Relaxed structures: Fm-3m Au(100) on P21/m Bi2In4S9(100)

8 cells of Au(100) on 1 of Bi2In4S9(100), with [001] along [010]; the film is strained by −1.2% and −4.5% in the plane and +4.4% along its normal. The learned potential PET-MAD placed the film on the substrate, for up to three pairs of terminations. DFT then relaxed up to 6 Å on each side of the interface, with the rest of the substrate held and the rest of the film rigid, and the same atoms of each slab alone.

The slab of P21/m Bi2In4S9(100) alone (8 Bi, 16 In and 36 S atoms), relaxed in r2SCAN+rVV10:
60
Lattice="3.9248 0 0 0 16.2439 0 0 0 38.4" pbc="T T F"
S 2.929 5.551 6.915
S 0.951 9.262 7.254
In 2.913 7.963 7.89
In 0.965 4.949 8.326
S 0.971 2.602 9.032
S 0.975 6.978 9.764
S 2.94 15.948 10.642
In 2.934 2.28 10.665
S 2.946 4.433 12
In 0.986 6.021 12.081
Bi 0.983 10.197 12.199
S 2.943 11.99 12.533
Bi 0.981 15.536 12.453
S 2.945 7.961 12.584
S 0.981 1.847 12.669
S 2.944 16.067 14.634
S 0.981 5.819 14.71
Bi 2.944 2.405 14.818
S 0.981 9.945 14.767
Bi 2.944 7.592 15.156
In 2.944 11.81 15.208
S 0.981 13.413 15.315
S 0.981 1.923 16.629
In 0.981 15.569 16.601
S 2.944 11.232 17.724
S 2.944 4.731 17.807
S 0.981 7.913 17.778
S 2.944 15.403 18.242
In 0.981 3.848 19.035
In 0.981 10.101 19.116
In 2.944 6.976 19.278
In 2.944 13.229 19.359
S 0.981 1.673 20.151
S 2.944 9.163 20.615
S 0.981 12.346 20.587
S 0.981 5.844 20.669
In 2.944 1.508 21.792
S 2.944 15.154 21.765
S 2.944 3.663 23.079
In 0.981 5.267 23.185
Bi 0.981 9.485 23.237
S 2.944 7.131 23.626
Bi 0.981 14.671 23.575
S 2.944 11.258 23.683
S 0.981 1.01 23.759
S 2.942 15.227 25.73
S 0.987 9.099 25.818
S 0.983 5.074 25.851
Bi 2.935 1.534 25.956
Bi 2.947 6.876 26.188
In 2.989 11.056 26.316
S 1.013 12.637 26.392
In 0.923 14.792 27.736
S 0.969 1.127 27.767
S 2.897 10.108 28.626
S 2.877 14.469 29.36
In 2.795 12.119 30.076
In 0.683 9.114 30.561
S 2.633 7.8 31.138
S 0.833 11.539 31.5

The strained slab of Fm-3m Au(100) alone (48 Au atoms), relaxed in r2SCAN+rVV10:
48
Lattice="3.9248 0 0 0 16.2439 0 0 0 24" pbc="T T F"
Au 0.193 0.802 6.654
Au 2.155 2.833 6.653
Au 0.193 4.863 6.653
Au 2.155 6.894 6.653
Au 0.193 8.924 6.654
Au 2.155 10.954 6.654
Au 0.193 12.985 6.653
Au 2.156 15.016 6.654
Au 2.155 0.801 8.781
Au 0.192 2.832 8.781
Au 2.155 4.862 8.78
Au 0.192 6.893 8.781
Au 2.155 8.923 8.781
Au 0.192 10.954 8.781
Au 2.155 12.984 8.781
Au 0.193 15.015 8.781
Au 0.193 0.8 10.917
Au 2.155 2.83 10.917
Au 0.192 4.86 10.917
Au 2.155 6.891 10.918
Au 0.192 8.921 10.917
Au 2.155 10.952 10.918
Au 0.193 12.982 10.917
Au 2.155 15.013 10.918
Au 2.155 0.798 13.071
Au 0.193 2.828 13.071
Au 2.155 4.859 13.071
Au 0.193 6.889 13.071
Au 2.155 8.92 13.071
Au 0.193 10.95 13.071
Au 2.155 12.981 13.071
Au 0.193 15.011 13.071
Au 0.188 0.788 15.233
Au 2.15 2.818 15.233
Au 0.188 4.849 15.233
Au 2.15 6.879 15.233
Au 0.188 8.91 15.233
Au 2.15 10.94 15.233
Au 0.188 12.971 15.233
Au 2.15 15.001 15.233
Au 2.151 0.789 17.391
Au 0.189 2.819 17.391
Au 2.151 4.85 17.391
Au 0.189 6.88 17.391
Au 2.151 8.911 17.391
Au 0.189 10.941 17.391
Au 2.151 12.972 17.391
Au 0.189 15.002 17.391
